Relaxed surfaces of CsNb4O10 (C2/m)

Miller indices refer to the conventional cell with roughly a = 12.5 Å, b = 3.8 Å, c = 10.2 Å, beta = 101.6°. A slab's termination, or an adsorbate's site, needn't be the most stable one. Unless it was free, the lattice is the bulk crystal's, which may come from another functional.

A (001) slab (4 Cs, 16 Nb and 40 O atoms), relaxed in r2SCAN:
60
Lattice="6.4725 0 0 2.4141 7.5282 0 0 0 37.1162" pbc="T T F"
Cs 1.51 1.593 8.559
O 5.881 0.264 10.14
O 3.699 2.875 10.135
O 7.054 3.892 10.127
O 4.936 6.808 10.125
Nb 3.928 2.886 11.838
Nb 6.874 4.02 11.838
Nb 5.144 6.659 11.822
Nb 5.68 0.257 11.855
O 7.141 6.014 12.113
O 5.919 2.252 12.169
O 3.652 0.902 12.315
O 4.845 4.675 12.255
O 2.164 3.453 12.476
O 3.38 7.223 12.481
O 5.525 0.299 14.273
O 6.724 4.075 14.263
O 4.038 2.858 14.479
O 5.252 6.616 14.484
O 1.764 1.511 14.629
O 2.972 5.272 14.626
Nb 3.764 0.869 14.926
Nb 2.005 3.508 14.909
Nb 4.967 4.634 14.935
Nb 3.223 7.269 14.918
O 4.016 0.793 16.623
O 1.772 3.584 16.618
O 5.219 4.549 16.631
O 2.992 7.342 16.627
Cs 6.185 2.165 18.559
Cs 7.39 5.935 18.558
O 4.111 0.758 20.489
O 1.884 3.551 20.485
O 5.331 4.516 20.499
O 3.087 7.308 20.493
Nb 3.88 0.831 22.198
Nb 2.136 3.466 22.181
Nb 5.098 4.592 22.207
Nb 3.339 7.231 22.191
O 4.131 2.828 22.491
O 5.339 6.589 22.487
O 1.851 1.484 22.632
O 3.065 5.242 22.638
O 5.636 0.273 22.843
O 6.852 4.025 22.853
O 3.723 0.877 24.636
O 4.939 4.648 24.64
O 3.451 7.198 24.801
O 2.257 3.425 24.862
O 7.657 5.848 24.948
O 6.435 2.086 25.003
Nb 5.482 0.315 25.262
Nb 1.959 1.442 25.294
Nb 6.702 4.08 25.278
Nb 3.175 5.214 25.278
O 5.28 0.308 26.977
O 2.167 1.292 26.991
O 6.522 4.208 26.989
O 3.404 5.225 26.981
Cs 5.593 6.507 28.557

A (310) slab (4 Cs, 16 Nb and 40 O atoms), relaxed in r2SCAN with the first 26 atoms held:
60
Lattice="8.5524 0 0 -1.3499 10.4491 0 0 0 26.8433" pbc="T T F"
O 5.06 9.609 11.239
Nb 3.346 1.805 11.363
O 3.168 3.522 11.406
Nb 6.499 1.787 11.654
O 6.69 3.447 12.048
Cs 0.695 5.402 12.008
O 3.253 7.356 11.969
Nb 3.444 9.016 12.362
O 6.775 7.281 12.611
Nb 6.597 8.998 12.653
O 7.829 0.967 12.841
O 4.883 1.194 12.778
O 2.246 1.312 13
O 4.956 9.137 13.843
O -0.626 9.483 14.002
O 2.319 9.255 14.065
Nb 0.605 1.451 14.19
O 0.427 3.168 14.232
Nb 3.758 1.433 14.481
Cs 6.507 5.048 14.835
O 0.513 7.002 14.796
O 3.95 3.093 14.874
Nb 0.704 8.662 15.189
O 4.035 6.927 15.437
Nb 3.857 8.644 15.48
O 2.143 0.84 15.604
O 4.896 1.716 7.202
O 0.564 2.387 7.549
O 6.993 0.018 8.482
Nb 5.164 0.63 8.493
O -0.513 9.767 8.537
O 2.464 9.777 8.538
Nb 0.423 1.277 8.841
Cs 3.729 5.63 9.226
O 6.036 7.423 9.263
O 1.207 7.461 9.686
Nb 6.446 9.02 9.751
Nb 0.977 9.178 9.765
O 2.082 1.368 9.928
O 5.003 1.655 10.174
O 7.774 1.869 10.156
O -0.569 9.31 11.113
O 2.127 9.868 11.246
O 5.075 0.581 15.597
O 7.772 1.139 15.73
O -0.571 8.58 16.687
O 2.2 8.794 16.669
O 5.12 9.081 16.915
Nb 6.226 1.271 17.079
Nb 0.756 1.429 17.092
O 5.995 2.989 17.158
O 1.167 3.026 17.58
Cs 3.473 4.82 17.618
Nb 6.78 9.172 18.003
O 4.739 0.672 18.305
O 7.715 0.682 18.307
Nb 2.039 9.819 18.35
O 0.21 10.431 18.362
O 6.639 8.063 19.294
O 2.307 8.733 19.641

A (100) slab (4 Cs, 16 Nb and 40 O atoms), relaxed in r2SCAN:
60
Lattice="7.9057 0 0 0 10.536 0 0 0 28.5104" pbc="T T F"
O 4.008 8.975 7.752
O 7.85 8.975 7.752
O 3.99 1.17 9.073
O 7.869 1.17 9.073
Cs 5.929 6 9.15
Nb 0.005 9.866 9.217
Nb 3.948 9.866 9.217
O 5.929 9.511 9.775
O 1.976 9.587 9.759
O 4.06 3.907 10.233
O 7.799 3.907 10.233
Nb 0.004 2.281 10.774
Nb 3.949 2.281 10.774
O 1.976 1.826 10.989
O 5.929 1.727 11.127
O 3.955 9.772 11.392
O 7.903 9.772 11.392
Nb 5.929 9.502 11.841
Nb 1.976 9.5 11.871
O 5.929 7.828 12.279
O 1.976 7.852 12.368
O 3.976 2.122 12.882
O 7.883 2.122 12.882
Nb 1.976 2.485 13.021
Nb 5.929 2.478 13.096
O 1.976 4.212 13.063
O 5.929 4.212 13.055
O 1.976 0.027 13.421
O 5.929 0.017 13.424
Cs 0.007 6.364 14.255
Cs 3.946 6.364 14.255
O 1.976 2.165 15.089
O 5.929 2.174 15.087
O 1.976 8.516 15.447
Nb 5.929 10.249 15.415
O 5.929 8.515 15.455
Nb 1.976 10.242 15.489
O 3.976 0.07 15.628
O 7.883 0.07 15.628
O 1.976 4.875 16.142
O 5.929 4.899 16.232
Nb 1.976 3.227 16.64
Nb 5.929 3.226 16.669
O 3.955 2.956 17.119
O 7.903 2.956 17.119
O 5.929 0.464 17.383
O 1.976 0.365 17.521
Nb 0.004 10.446 17.736
Nb 3.949 10.446 17.736
O 4.06 8.821 18.278
O 7.799 8.821 18.278
O 5.929 3.216 18.736
O 1.976 3.14 18.751
Nb 0.005 2.862 19.293
Nb 3.948 2.862 19.293
O 3.99 1.021 19.438
O 7.869 1.021 19.438
Cs 5.929 6.727 19.361
O 4.008 3.752 20.759
O 7.85 3.752 20.759

A (20-1) slab (2 Cs, 8 Nb and 20 O atoms), relaxed in r2SCAN with the first 12 atoms held:
30
Lattice="3.9529 0 0 1.9764 11.2207 0 0 0 29.1556" pbc="T T F"
O 3.953 2.158 12.253
O 1.976 4.371 12.513
O 1.976 10.785 13.311
O 1.976 1.62 13.932
O 1.976 7.997 13.885
Nb 3.953 1.74 14.389
Nb 1.976 9.481 14.767
O 3.953 9.601 15.223
O 3.953 3.224 15.271
O 3.953 0.435 15.845
O 3.953 6.849 16.642
O 1.976 9.063 16.903
O 1.976 1.517 7.521
Nb 1.976 1.151 9.181
O 3.953 0.561 9.516
O 1.976 2.723 10.155
O 1.976 9.077 10.987
O 1.976 0.053 11.211
Nb 1.976 10.761 11.367
Cs 3.953 6.711 12.021
Nb 1.976 2.685 12.159
Nb 3.953 8.536 16.997
Cs 1.976 4.509 17.135
Nb 3.953 0.46 17.789
O 3.953 11.168 17.945
O 3.953 2.144 18.168
O 3.953 8.498 19
O 1.976 10.66 19.64
Nb 3.953 10.07 19.975
O 3.953 9.704 21.634
